Relaxed crystal structures

La3IrIn4 (I4/mcm), relaxed in r2SCAN:
{"group": "I4/mcm", "cell": {"a": 8.76, "c": 11.676}, "sites": [["La", "4a", 0, 0, 0.25], ["La", "8h", 0.3309, 0.8309, 0], ["Ir", "4c", 0, 0, 0], ["In", "16l", 0.1418, 0.6418, 0.1884]]}

La3IrIn5 (P-62m), relaxed in r2SCAN:
{"group": "P-62m", "cell": {"a": 7.674, "c": 4.735}, "sites": [["La", "3f", 0.6142, 0, 0], ["Ir", "1a", 0, 0, 0], ["In", "3g", 0.2324, 0, 0.5], ["In", "2d", "1/3", "2/3", 0.5]]}

La9Ir2In8 (Cmmm), relaxed in r2SCAN:
{"group": "Cmmm", "cell": {"a": 17.479, "b": 16.157, "c": 3.979}, "sites": [["La", "4g", 0.1923, 0, 0], ["La", "4i", 0, 0.1214, 0], ["La", "2b", 0.5, 0, 0], ["La", "8p", 0.3354, 0.1727, 0], ["Ir", "4h", 0.0797, 0, 0.5], ["In", "8q", 0.1579, 0.1623, 0.5], ["In", "4h", 0.3479, 0, 0.5], ["In", "4j", 0, 0.3139, 0.5]]}

La19Ir4In17 (P4/m), relaxed in r2SCAN:
{"group": "P4/m", "cell": {"a": 17.26, "c": 3.92}, "sites": [["La", "4j", 0.1474, 0.9304, 0], ["La", "4j", 0.2957, 0.104, 0], ["La", "4j", 0.3916, 0.8107, 0], ["La", "4j", 0.3753, 0.3054, 0], ["La", "2e", 0, 0.5, 0], ["La", "1c", 0.5, 0.5, 0], ["Ir", "4k", 0.1828, 0.0641, 0.5], ["In", "1b", 0, 0, 0.5], ["In", "4k", 0.3174, 0.9502, 0.5], ["In", "4k", 0.2355, 0.7884, 0.5], ["In", "4k", 0.452, 0.1628, 0.5], ["In", "4k", 0.3351, 0.4662, 0.5]]}

Y3IrIn5 (P-62m), relaxed in r2SCAN:
{"group": "P-62m", "cell": {"a": 7.457, "c": 4.491}, "sites": [["Y", "3f", 0.609, 0, 0], ["Ir", "1a", 0, 0, 0], ["In", "3g", 0.2373, 0, 0.5], ["In", "2d", "1/3", "2/3", 0.5]]}

Th3IrIn5 (P-62m), relaxed in r2SCAN:
{"group": "P-62m", "cell": {"a": 7.604, "c": 4.611}, "sites": [["Th", "3f", 0.6122, 0, 0], ["Ir", "1a", 0, 0, 0], ["In", "3g", 0.2364, 0, 0.5], ["In", "2d", "1/3", "2/3", 0.5]]}

Y19Ir4In17 (P4/m), relaxed in r2SCAN:
{"group": "P4/m", "cell": {"a": 16.579, "c": 3.681}, "sites": [["Y", "4j", 0.1486, 0.9286, 0], ["Y", "4j", 0.2974, 0.1032, 0], ["Y", "4j", 0.3924, 0.8094, 0], ["Y", "4j", 0.3819, 0.3033, 0], ["Y", "2e", 0, 0.5, 0], ["Y", "1c", 0.5, 0.5, 0], ["Ir", "4k", 0.1793, 0.063, 0.5], ["In", "1b", 0, 0, 0.5], ["In", "4k", 0.3224, 0.9506, 0.5], ["In", "4k", 0.237, 0.782, 0.5], ["In", "4k", 0.4518, 0.1582, 0.5], ["In", "4k", 0.3387, 0.4604, 0.5]]}

Sc3IrIn5 (P-62m), relaxed in r2SCAN:
{"group": "P-62m", "cell": {"a": 7.308, "c": 4.274}, "sites": [["Sc", "3f", 0.6172, 0, 0], ["Ir", "1a", 0, 0, 0], ["In", "3g", 0.2435, 0, 0.5], ["In", "2d", "1/3", "2/3", 0.5]]}

Sm3IrIn5 (P-62m), relaxed in r2SCAN:
{"group": "P-62m", "cell": {"a": 7.526, "c": 4.558}, "sites": [["Sm", "3f", 0.6099, 0, 0], ["Ir", "1a", 0, 0, 0], ["In", "3g", 0.2355, 0, 0.5], ["In", "2d", "1/3", "2/3", 0.5]]}

Ca3IrIn5 (P-62m), relaxed in r2SCAN:
{"group": "P-62m", "cell": {"a": 8.009, "c": 4.057}, "sites": [["Ca", "3f", 0.6158, 0, 0], ["Ir", "1a", 0, 0, 0], ["In", "3g", 0.2405, 0, 0.5], ["In", "2d", "1/3", "2/3", 0.5]]}

Sm3IrIn5 (P-62m), relaxed in PBEsol:
{"group": "P-62m", "cell": {"a": 7.462, "c": 4.491}, "sites": [["Sm", "3f", 0.6081, 0, 0], ["Ir", "1a", 0, 0, 0], ["In", "3g", 0.2366, 0, 0.5], ["In", "2d", "1/3", "2/3", 0.5]]}

Sm3IrIn5 (P-62m), relaxed in r2SCAN:
{"group": "P-62m", "cell": {"a": 8.366, "c": 3.772}, "sites": [["Sm", "3f", 0.7142, 0, 0], ["Ir", "1b", 0, 0, 0.5], ["In", "3g", 0.338, 0, 0.5], ["In", "2d", "1/3", "2/3", 0.5]]}

Sm3IrIn5 (P-62m), relaxed in r2SCAN:
{"group": "P-62m", "cell": {"a": 8.318, "c": 7.623}, "sites": [["Sm", "3f", 0.6881, 0, 0], ["Sm", "3g", 0.7344, 0, 0.5], ["Ir", "2e", 0, 0, 0.24], ["In", "6i", 0.3375, 0, 0.2091], ["In", "4h", "1/3", "2/3", 0.3044]]}

Sm3IrIn5 (P321), relaxed in r2SCAN:
{"group": "P321", "cell": {"a": 8.343, "c": 7.516}, "sites": [["Sm", "3e", 0.6639, 0, 0], ["Sm", "3f", 0.6527, 0, 0.5], ["Ir", "2d", "1/3", "2/3", 0.3151], ["In", "2d", "1/3", "2/3", 0.7065], ["In", "2c", 0, 0, 0.2895], ["In", "6g", 0.3307, 0.9801, 0.2192]]}
